Relaxed structures from a DFT study of the reaction Ti(NMe2)4 → Ti(NMe2)3* + NMe2* (dissociative adsorption) on bare Ru(0001)

They can include metastable forms and reference structures, such as a clean host or a free molecule. Learned potentials proposed many of the starting structures, and made any amorphous part.

A slab (C8H24N4Ru64Ti), relaxed in r2SCAN+rVV10 with the first 32 atoms held:
101
Lattice="10.788 0 0 -5.394 9.3427 0 0 0 25" pbc="T T F"
Ru 0 1.557 6
Ru 2.697 1.557 6
Ru 5.394 1.557 6
Ru 8.091 1.557 6
Ru -1.348 3.893 6
Ru 1.349 3.893 6
Ru 4.046 3.893 6
Ru 6.743 3.893 6
Ru -2.697 6.229 6
Ru 0 6.229 6
Ru 2.697 6.229 6
Ru 5.394 6.229 6
Ru -4.045 8.564 6
Ru -1.348 8.564 6
Ru 1.349 8.564 6
Ru 4.046 8.564 6
Ru 1.349 0.779 8.126
Ru 4.045 0.779 8.126
Ru 6.743 0.779 8.126
Ru 9.44 0.779 8.126
Ru 0 3.114 8.126
Ru 2.697 3.114 8.126
Ru 5.394 3.114 8.126
Ru 8.091 3.114 8.126
Ru -1.348 5.45 8.126
Ru 1.349 5.45 8.126
Ru 4.046 5.45 8.126
Ru 6.743 5.45 8.126
Ru -2.697 7.786 8.126
Ru 0 7.786 8.126
Ru 2.697 7.786 8.126
Ru 5.394 7.786 8.126
Ru -0.003 1.556 10.245
Ru 5.392 1.559 10.241
Ru 4.045 3.893 10.241
Ru 6.743 3.894 10.243
Ru -4.049 8.565 10.244
Ru 4.046 8.568 10.244
Ru 2.698 1.559 10.252
Ru 8.086 1.561 10.256
Ru -1.342 3.908 10.255
Ru 1.337 3.908 10.254
Ru -2.681 6.23 10.255
Ru -0.003 6.229 10.283
Ru 2.679 6.23 10.254
Ru 5.393 6.227 10.257
Ru -1.343 8.55 10.255
Ru 1.339 8.551 10.254
Ru 1.335 0.775 12.285
Ru 4.027 0.806 12.279
Ru 6.746 0.797 12.286
Ru 9.457 0.767 12.283
Ru 0.003 3.081 12.28
Ru 2.71 3.09 12.279
Ru 5.382 3.111 12.29
Ru 8.081 3.098 12.287
Ru 4.06 5.449 12.286
Ru 6.72 5.455 12.288
Ru -2.727 7.811 12.28
Ru 2.727 7.807 12.275
Ru 5.389 7.811 12.283
Ru 1.412 5.404 12.445
Ru -0.01 7.869 12.445
Ru -1.42 5.413 12.477
H 6.528 0.704 14.507
H 8.02 3.278 14.488
H 3.874 5.305 14.501
H 6.846 5.307 14.485
N -1.821 5.18 14.597
N 1.753 5.229 14.576
N 0.006 8.25 14.576
Ti -0.036 6.21 14.733
H 4.15 0.607 14.788
H -1.011 3.217 14.76
H 2.602 3.296 14.788
H -3.12 6.859 14.766
H 3.089 6.88 14.759
H -2.097 8.412 14.848
H 2.104 8.579 14.764
H 0.844 3.326 14.852
C -1.909 3.78 15.003
C -3.08 5.799 15.003
C 3.017 5.821 15.003
C 1.15 9.047 15.008
C 1.733 3.879 15.149
C -1.174 8.905 15.148
H -2.118 3.678 16.077
H 3.18 5.677 16.08
H 7.512 5.663 16.075
H 1.105 9.257 16.085
H 1.781 3.931 16.246
H -1.107 8.918 16.245
N -0.077 6.187 16.713
H 1.759 7.243 16.732
H -1.842 5.175 17.26
C 1.025 6.817 17.413
C -0.981 5.662 17.706
H 1.555 6.099 18.061
H 0.674 7.63 18.069
H -0.482 4.924 18.357
H -1.356 6.459 18.37

A slab (C8H24N4Ru64Ti), relaxed in r2SCAN+rVV10 with the first 32 atoms held:
101
Lattice="10.788 0 0 -5.394 9.3427 0 0 0 25" pbc="T T F"
Ru 0 1.557 6
Ru 2.697 1.557 6
Ru 5.394 1.557 6
Ru 8.091 1.557 6
Ru -1.348 3.893 6
Ru 1.349 3.893 6
Ru 4.046 3.893 6
Ru 6.743 3.893 6
Ru -2.697 6.229 6
Ru 0 6.229 6
Ru 2.697 6.229 6
Ru 5.394 6.229 6
Ru -4.045 8.564 6
Ru -1.348 8.564 6
Ru 1.349 8.564 6
Ru 4.046 8.564 6
Ru 1.349 0.779 8.126
Ru 4.045 0.779 8.126
Ru 6.743 0.779 8.126
Ru 9.44 0.779 8.126
Ru 0 3.114 8.126
Ru 2.697 3.114 8.126
Ru 5.394 3.114 8.126
Ru 8.091 3.114 8.126
Ru -1.348 5.45 8.126
Ru 1.349 5.45 8.126
Ru 4.046 5.45 8.126
Ru 6.743 5.45 8.126
Ru -2.697 7.786 8.126
Ru 0 7.786 8.126
Ru 2.697 7.786 8.126
Ru 5.394 7.786 8.126
Ru -0.002 1.556 10.245
Ru 5.393 1.559 10.242
Ru 4.042 3.895 10.243
Ru 6.74 3.893 10.242
Ru -4.051 8.567 10.244
Ru 4.045 8.566 10.245
Ru 2.697 1.56 10.257
Ru 8.086 1.56 10.251
Ru -1.341 3.908 10.255
Ru 1.338 3.91 10.255
Ru -2.683 6.23 10.254
Ru -0.001 6.229 10.283
Ru 2.677 6.229 10.256
Ru 5.391 6.227 10.257
Ru -1.343 8.551 10.255
Ru 1.339 8.551 10.254
Ru 1.326 0.767 12.283
Ru 4.037 0.795 12.287
Ru 6.755 0.806 12.28
Ru 9.448 0.774 12.286
Ru -0.011 3.081 12.279
Ru 2.7 3.099 12.289
Ru 5.4 3.112 12.29
Ru 8.074 3.089 12.28
Ru 6.721 5.448 12.286
Ru 4.061 5.455 12.287
Ru -2.733 7.806 12.276
Ru 2.721 7.809 12.28
Ru 5.391 7.809 12.284
Ru -1.419 5.405 12.444
Ru 0.005 7.869 12.445
Ru 1.413 5.414 12.476
H 4.26 0.709 14.492
H 2.777 3.28 14.462
H 3.93 5.311 14.519
H 6.906 5.309 14.501
N -1.761 5.234 14.574
N 1.81 5.171 14.596
N -0.01 8.252 14.577
H 1.018 3.198 14.741
Ti 0.029 6.209 14.731
H 6.627 0.614 14.787
H 8.191 3.295 14.785
H -3.096 6.886 14.753
H 3.097 6.858 14.776
H 2.093 8.423 14.843
H -2.108 8.586 14.759
H -0.84 3.34 14.867
C 1.912 3.767 14.985
C -3.025 5.827 15
C 3.059 5.8 15.022
C -1.154 9.054 14.999
C 1.169 8.912 15.146
C -1.736 3.887 15.152
H 2.132 3.651 16.054
H -3.186 5.688 16.078
H 3.232 5.674 16.099
H -1.111 9.273 16.075
H -1.795 3.944 16.248
H 1.105 8.924 16.243
N 0.062 6.179 16.712
H -1.747 7.278 16.727
H 1.79 5.106 17.26
C -1.032 6.824 17.41
C 0.929 5.594 17.705
H -1.588 6.109 18.039
H -0.669 7.618 18.083
H 0.397 4.842 18.312
H 1.304 6.355 18.409

A slab (C8H24N4Ru64Ti), relaxed in r2SCAN+rVV10 with the first 32 atoms held:
101
Lattice="10.788 0 0 -5.394 9.3427 0 0 0 25" pbc="T T F"
Ru 0 1.557 6
Ru 2.697 1.557 6
Ru 5.394 1.557 6
Ru 8.091 1.557 6
Ru -1.348 3.893 6
Ru 1.349 3.893 6
Ru 4.046 3.893 6
Ru 6.743 3.893 6
Ru -2.697 6.229 6
Ru 0 6.229 6
Ru 2.697 6.229 6
Ru 5.394 6.229 6
Ru -4.045 8.564 6
Ru -1.348 8.564 6
Ru 1.349 8.564 6
Ru 4.046 8.564 6
Ru 1.349 0.779 8.126
Ru 4.045 0.779 8.126
Ru 6.743 0.779 8.126
Ru 9.44 0.779 8.126
Ru 0 3.114 8.126
Ru 2.697 3.114 8.126
Ru 5.394 3.114 8.126
Ru 8.091 3.114 8.126
Ru -1.348 5.45 8.126
Ru 1.349 5.45 8.126
Ru 4.046 5.45 8.126
Ru 6.743 5.45 8.126
Ru -2.697 7.786 8.126
Ru 0 7.786 8.126
Ru 2.697 7.786 8.126
Ru 5.394 7.786 8.126
Ru -0.001 1.564 10.242
Ru 2.694 1.566 10.243
Ru 5.392 1.563 10.241
Ru 8.087 1.559 10.24
Ru -1.342 3.892 10.244
Ru 6.735 3.892 10.241
Ru 0.005 6.225 10.239
Ru 5.385 6.226 10.243
Ru 1.352 8.56 10.243
Ru 4.04 8.562 10.242
Ru 1.359 3.904 10.272
Ru 4.031 3.901 10.264
Ru -2.698 6.228 10.263
Ru 2.692 6.213 10.27
Ru -4.047 8.566 10.258
Ru -1.349 8.566 10.265
Ru 1.327 0.752 12.28
Ru 4.051 0.763 12.287
Ru 6.758 0.795 12.284
Ru 9.423 0.787 12.287
Ru -0.039 3.092 12.28
Ru 5.43 3.097 12.274
Ru 8.084 3.098 12.285
Ru -1.379 5.444 12.287
Ru 6.763 5.454 12.285
Ru -2.712 7.791 12.29
Ru -0.01 7.809 12.289
Ru 2.7 7.83 12.278
Ru 5.409 7.815 12.28
Ru 2.684 3.062 12.443
Ru 4.088 5.487 12.443
Ru 1.306 5.47 12.488
H -0.098 7.614 14.44
H 3.802 0.849 14.473
H -1.242 5.585 14.541
N 2.693 2.656 14.583
H 6.531 5.596 14.593
N 0.876 5.73 14.605
N 4.415 5.68 14.581
H 1.661 7.706 14.734
H 1.453 0.947 14.785
H 4.79 2.307 14.75
H 0.587 2.477 14.828
H -0.404 4.04 14.782
H 5.737 4.022 14.783
Ti 2.645 4.694 14.763
H 3.522 7.597 14.809
H 5.281 7.601 14.808
C 3.833 1.842 14.99
C -0.369 5.097 15.036
C 0.766 7.138 14.974
C 1.51 1.993 15.141
C 5.66 5.076 15.052
C 4.393 7.034 15.142
H 0.535 7.269 16.04
H 3.796 1.608 16.062
H -0.53 5.213 16.116
H 5.766 5.191 16.139
H 1.563 1.982 16.239
H 4.4 6.99 16.241
N 2.596 4.718 16.74
H 4.369 3.563 16.771
H 0.924 5.885 17.271
C 3.646 4.013 17.448
C 1.733 5.322 17.725
H 3.237 3.208 18.081
H 4.202 4.689 18.119
H 1.281 4.563 18.386
H 2.291 6.012 18.379

A slab (C8H24N4Ru64Ti), relaxed in r2SCAN+rVV10 with the first 32 atoms held:
101
Lattice="10.788 0 0 -5.394 9.3427 0 0 0 25" pbc="T T F"
Ru 0 1.557 6
Ru 2.697 1.557 6
Ru 5.394 1.557 6
Ru 8.091 1.557 6
Ru -1.348 3.893 6
Ru 1.348 3.893 6
Ru 4.045 3.893 6
Ru 6.743 3.893 6
Ru -2.697 6.228 6
Ru 0 6.228 6
Ru 2.697 6.228 6
Ru 5.394 6.228 6
Ru -4.045 8.564 6
Ru -1.348 8.564 6
Ru 1.348 8.564 6
Ru 4.045 8.564 6
Ru 1.348 0.779 8.126
Ru 4.045 0.779 8.126
Ru 6.743 0.779 8.126
Ru 9.44 0.779 8.126
Ru 0 3.114 8.126
Ru 2.697 3.114 8.126
Ru 5.394 3.114 8.126
Ru 8.091 3.114 8.126
Ru -1.348 5.45 8.126
Ru 1.348 5.45 8.126
Ru 4.045 5.45 8.126
Ru 6.743 5.45 8.126
Ru -2.697 7.786 8.126
Ru 0 7.786 8.126
Ru 2.697 7.786 8.126
Ru 5.394 7.786 8.126
Ru -0.004 1.556 10.245
Ru 5.392 1.559 10.242
Ru 4.045 3.894 10.241
Ru 6.743 3.895 10.243
Ru -4.049 8.565 10.244
Ru 4.046 8.569 10.245
Ru 2.697 1.559 10.252
Ru 8.086 1.561 10.256
Ru -1.341 3.909 10.255
Ru 1.337 3.909 10.255
Ru -2.681 6.23 10.255
Ru -0.004 6.23 10.284
Ru 2.679 6.229 10.255
Ru 5.392 6.226 10.257
Ru -1.343 8.55 10.255
Ru 1.339 8.551 10.254
Ru 1.335 0.775 12.285
Ru 4.026 0.806 12.279
Ru 6.745 0.796 12.287
Ru 9.456 0.767 12.283
Ru 0.004 3.081 12.279
Ru 2.71 3.09 12.279
Ru 5.381 3.112 12.29
Ru 8.082 3.098 12.288
Ru 4.06 5.448 12.285
Ru 6.718 5.455 12.286
Ru -2.727 7.81 12.281
Ru 2.728 7.805 12.275
Ru 5.388 7.808 12.284
Ru 1.411 5.405 12.446
Ru -0.011 7.869 12.445
Ru -1.421 5.414 12.476
H 6.522 0.712 14.493
H 8.009 3.28 14.465
H 3.864 5.311 14.533
H 6.844 5.317 14.497
N -1.823 5.178 14.596
N 1.744 5.229 14.578
N 0.006 8.253 14.578
Ti -0.041 6.212 14.735
H 4.151 0.613 14.787
H -1.023 3.21 14.757
H 0.836 3.324 14.842
H 2.594 3.298 14.795
H -3.112 6.864 14.774
H 3.074 6.883 14.772
H -2.097 8.419 14.849
H 2.103 8.59 14.758
C -1.921 3.775 14.991
C -3.077 5.804 15.011
C 3.001 5.825 15.022
C 1.149 9.056 15
C 1.72 3.879 15.149
C -1.174 8.911 15.148
H 8.641 3.665 16.061
H -3.264 5.669 16.085
H 3.145 5.688 16.102
H 1.106 9.276 16.075
H 1.757 3.93 16.246
H -1.107 8.926 16.245
N -0.084 6.191 16.715
H 1.73 7.283 16.739
H -1.817 5.124 17.256
C 1 6.847 17.419
C -0.971 5.633 17.705
H 1.541 6.143 18.073
H 0.629 7.657 18.068
H -0.45 4.906 18.35
H -1.369 6.414 18.374

A slab (C8H24N4Ru64Ti), relaxed in r2SCAN+rVV10 with the first 32 atoms held:
101
Lattice="10.788 0 0 -5.394 9.3427 0 0 0 25" pbc="T T F"
Ru 0 1.557 6
Ru 2.697 1.557 6
Ru 5.394 1.557 6
Ru 8.091 1.557 6
Ru -1.348 3.893 6
Ru 1.349 3.893 6
Ru 4.046 3.893 6
Ru 6.743 3.893 6
Ru -2.697 6.229 6
Ru 0 6.229 6
Ru 2.697 6.229 6
Ru 5.394 6.229 6
Ru -4.045 8.564 6
Ru -1.348 8.564 6
Ru 1.349 8.564 6
Ru 4.046 8.564 6
Ru 1.349 0.779 8.126
Ru 4.045 0.779 8.126
Ru 6.743 0.779 8.126
Ru 9.44 0.779 8.126
Ru 0 3.114 8.126
Ru 2.697 3.114 8.126
Ru 5.394 3.114 8.126
Ru 8.091 3.114 8.126
Ru -1.348 5.45 8.126
Ru 1.349 5.45 8.126
Ru 4.046 5.45 8.126
Ru 6.743 5.45 8.126
Ru -2.697 7.786 8.126
Ru 0 7.786 8.126
Ru 2.697 7.786 8.126
Ru 5.394 7.786 8.126
Ru -0.006 1.553 10.243
Ru 2.681 1.566 10.246
Ru 5.402 1.564 10.236
Ru 8.089 1.575 10.241
Ru 6.743 3.89 10.245
Ru -2.703 6.23 10.244
Ru 2.692 6.229 10.219
Ru 5.391 6.228 10.25
Ru -1.345 8.548 10.247
Ru 1.338 8.564 10.241
Ru -1.345 3.898 10.268
Ru 1.338 3.899 10.254
Ru 4.038 3.895 10.251
Ru -0.012 6.231 10.273
Ru -4.041 8.563 10.262
Ru 4.045 8.571 10.251
Ru 1.333 0.735 12.28
Ru 4.008 0.8 12.261
Ru 6.723 0.76 12.342
Ru 9.433 0.76 12.277
Ru 2.725 3.144 12.294
Ru 5.393 3.138 12.286
Ru 8.054 3.094 12.287
Ru 1.348 5.445 12.345
Ru 4.032 5.433 12.299
Ru 6.688 5.459 12.286
Ru -2.731 7.794 12.294
Ru 2.721 7.753 12.281
Ru 5.4 7.785 12.296
Ru 0.022 3.035 12.422
Ru -1.427 5.47 12.401
Ru 0.044 7.864 12.384
N 0.686 9.112 14.093
H 4.185 0.751 14.365
Ti 0.308 4.837 14.501
H 2.51 8.051 14.462
N 0.264 2.804 14.587
N -1.613 5.509 14.591
H 2.396 2.881 14.657
H 7.905 3.809 14.671
H 1.696 1.243 14.779
H -2.453 7.45 14.824
C 5.119 0.508 14.912
H 9.026 2.285 14.917
H 7.098 5.353 14.94
H -0.688 7.362 14.946
C 1.73 8.623 14.993
H 10.17 0.954 15.077
C 1.555 2.301 15.068
C -2.762 4.791 15.135
H 3.332 5.696 15.162
C -1.609 6.84 15.2
H 5.545 1.457 15.26
C -0.769 2.027 15.275
H 7.624 0.117 15.5
H 1.308 7.943 15.747
H -0.589 9.263 15.787
N 1.442 5.328 15.97
C 2.85 5.584 16.136
H 1.608 2.37 16.165
H -2.667 4.662 16.226
H -1.708 6.768 16.294
H -0.716 2.184 16.364
H 3.346 4.759 16.673
H 3.029 6.502 16.719
H -0.304 4.925 17.086
C 0.749 5.205 17.235
H 0.753 6.149 17.803
H 1.202 4.433 17.876

A slab (C8H24N4Ru64Ti), relaxed in r2SCAN+rVV10 with the first 32 atoms held:
101
Lattice="10.788 0 0 -5.394 9.3427 0 0 0 25" pbc="T T F"
Ru 0 1.557 6
Ru 2.697 1.557 6
Ru 5.394 1.557 6
Ru 8.091 1.557 6
Ru -1.348 3.893 6
Ru 1.348 3.893 6
Ru 4.045 3.893 6
Ru 6.743 3.893 6
Ru -2.697 6.228 6
Ru 0 6.228 6
Ru 2.697 6.228 6
Ru 5.394 6.228 6
Ru -4.045 8.564 6
Ru -1.348 8.564 6
Ru 1.348 8.564 6
Ru 4.045 8.564 6
Ru 1.348 0.779 8.126
Ru 4.045 0.779 8.126
Ru 6.743 0.779 8.126
Ru 9.44 0.779 8.126
Ru 0 3.114 8.126
Ru 2.697 3.114 8.126
Ru 5.394 3.114 8.126
Ru 8.091 3.114 8.126
Ru -1.348 5.45 8.126
Ru 1.348 5.45 8.126
Ru 4.045 5.45 8.126
Ru 6.743 5.45 8.126
Ru -2.697 7.786 8.126
Ru 0 7.786 8.126
Ru 2.697 7.786 8.126
Ru 5.394 7.786 8.126
Ru 0.009 1.557 10.246
Ru 2.71 1.555 10.244
Ru 8.086 1.555 10.248
Ru 1.354 3.892 10.233
Ru 4.046 3.884 10.248
Ru 6.739 3.894 10.244
Ru -2.695 6.228 10.247
Ru 2.679 6.238 10.236
Ru 5.399 6.24 10.248
Ru 4.032 8.569 10.233
Ru 5.396 1.547 10.256
Ru -1.358 3.906 10.257
Ru 0.016 6.24 10.274
Ru -4.054 8.566 10.25
Ru -1.342 8.566 10.254
Ru 1.347 8.565 10.271
Ru 1.351 0.754 12.279
Ru 4.02 0.799 12.292
Ru 9.455 0.759 12.285
Ru -0.035 3.098 12.271
Ru 2.686 3.14 12.342
Ru 5.391 3.136 12.282
Ru 8.079 3.157 12.278
Ru -1.377 5.446 12.289
Ru 4.079 5.487 12.276
Ru 6.748 5.457 12.3
Ru -2.742 7.787 12.283
Ru 2.716 7.778 12.347
Ru 5.377 7.805 12.302
Ru 6.764 0.879 12.44
Ru 1.389 5.373 12.375
Ru -0.083 7.761 12.415
N 2.045 4.136 14.09
H 0.137 3.162 14.349
H 3.862 5.196 14.478
Ti 1.622 8.443 14.481
N 6.977 1.132 14.599
N -0.279 7.714 14.601
H 3.845 0.069 14.7
H 9.105 1.067 14.694
H 8.399 2.702 14.769
H -1.109 5.77 14.83
H 4.942 1.618 14.925
C 1.078 3.389 14.895
H 0.657 5.868 14.948
H -2.36 7.864 14.933
H 6.057 2.98 15.028
C 3.077 4.627 15.003
C 8.259 1.65 15.084
H 4.657 7.567 15.144
C -1.432 8.423 15.147
H 1.497 2.434 15.233
C -0.266 6.382 15.206
C 5.932 1.91 15.265
H 3.57 3.791 15.518
H 2.644 5.308 15.748
H 0.764 3.967 15.777
N 2.766 7.94 15.944
C 4.172 7.683 16.117
H 8.295 1.61 16.183
H -1.347 8.529 16.241
H -0.362 6.451 16.3
H 5.997 1.795 16.358
H 4.349 6.766 16.702
H 4.668 8.508 16.653
H 1.02 8.354 17.056
C 2.071 8.071 17.208
H 2.071 7.129 17.779
H 2.525 8.844 17.847
